Relaxed structures from a DFT study of a free-standing 1.07 nm thick (100) film of Cu (Fm-3m); 6 atomic layers

They can include metastable forms, forms that only their symmetry keeps from distorting, and reference structures, such as a clean host or a free molecule. Many lattices were held, and may come from another functional.

A film (6 Cu atoms), relaxed in r2SCAN:
6
Lattice="2.5284 0 0 0 2.5284 0 0 0 23.9" pbc="T T F"
Cu 1.264 1.264 7.498
Cu 0 0 9.239
Cu 1.264 1.264 11.047
Cu 0 0 12.853
Cu 1.264 1.264 14.661
Cu 0 0 16.402
